Relaxed structures: Pm-3m SrTiO3(110) on F-43m AlAs(110)

1 cell of SrTiO3(110) on 1 of AlAs(110), with [001] along [1-10]; the film is strained by +2.7% and +2.7% in the plane and −1.5% along its normal. The learned potential PET-MAD placed the film on the substrate, for up to three pairs of terminations. DFT then relaxed up to 6 Å on each side of the interface, with the rest of the substrate held and the rest of the film rigid, and the same atoms of each slab alone.

The interface (9 Al, 9 As, 21 O, 7 Sr and 7 Ti atoms), relaxed in r2SCAN+rVV10:
53
Lattice="4.0073 0 0 0 5.6672 0 0 0 50.4" pbc="T T F"
As 2 4.08 7.043
Al 4.004 5.238 7.722
Al 2.004 2.849 9.165
As 4.007 1.425 9.278
As 2.005 4.222 11.242
Al 0.002 5.653 11.281
As 0 1.417 13.264
Al 2.004 2.834 13.264
Al 0 0 15.268
As 2.004 4.25 15.268
As 0 1.417 17.271
Al 2.004 2.834 17.271
Al 0.001 0.002 19.281
As 2.005 4.251 19.27
As 0.006 1.441 21.266
Al 2.01 2.866 21.306
Al 4.002 5.621 23.2
As 2.005 4.18 23.348
O 3.934 0.841 24.781
Sr 1.838 2.274 25.834
Ti 3.746 5.315 26.211
O 1.932 5.267 26.343
O 3.917 3.524 27.02
O 3.906 0.871 27.56
O 1.928 2.523 28.719
Ti 3.784 2.561 28.675
Sr 1.842 5.46 28.842
O 3.891 4.036 29.945
O 3.898 1.192 30.141
Sr 1.875 2.564 31.431
O 1.875 5.398 31.431
Ti 3.878 5.398 31.431
O 3.878 1.147 32.79
O 3.878 3.981 32.79
O 1.875 2.564 34.15
Ti 3.878 2.564 34.15
Sr 1.875 5.398 34.15
O 3.878 1.147 35.509
O 3.878 3.981 35.509
Sr 1.875 2.564 36.869
O 1.875 5.398 36.869
Ti 3.878 5.398 36.869
O 3.878 1.147 38.228
O 3.878 3.981 38.228
O 1.855 2.549 39.585
Ti 3.951 2.628 39.595
Sr 1.895 5.444 39.556
O 3.88 0.934 40.769
O 3.879 3.714 41.112
Ti 3.881 0.001 42.303
Sr 1.889 2.623 42.297
O 1.884 5.247 42.358
O 3.887 1.387 43.349

The strained slab of Pm-3m SrTiO3(110) alone (21 O, 7 Sr and 7 Ti atoms), relaxed in r2SCAN+rVV10:
35
Lattice="4.0073 0 0 0 5.6672 0 0 0 32" pbc="T T F"
O 3.883 1.313 6.821
Sr 1.871 2.561 7.829
O 1.889 5.216 7.84
Ti 3.872 5.606 7.883
O 3.893 3.654 8.984
O 3.888 0.884 9.418
O 1.91 2.523 10.546
Ti 3.812 2.611 10.533
Sr 1.862 5.423 10.601
O 3.891 4.027 11.823
O 3.897 1.183 11.984
Sr 1.879 2.586 13.268
O 1.879 5.42 13.268
Ti 3.883 5.42 13.268
O 3.883 1.169 14.627
O 3.883 4.003 14.627
O 1.879 2.586 15.986
Ti 3.883 2.586 15.986
Sr 1.879 5.42 15.986
O 3.883 1.169 17.346
O 3.883 4.003 17.346
Sr 1.879 2.586 18.706
O 1.879 5.42 18.706
Ti 3.883 5.42 18.706
O 3.883 1.169 20.065
O 3.883 4.003 20.065
O 1.86 2.571 21.422
Ti 3.956 2.65 21.432
Sr 1.9 5.466 21.393
O 3.885 0.956 22.606
O 3.884 3.736 22.949
Ti 3.886 0.022 24.14
Sr 1.894 2.645 24.133
O 1.889 5.269 24.195
O 3.892 1.409 25.186
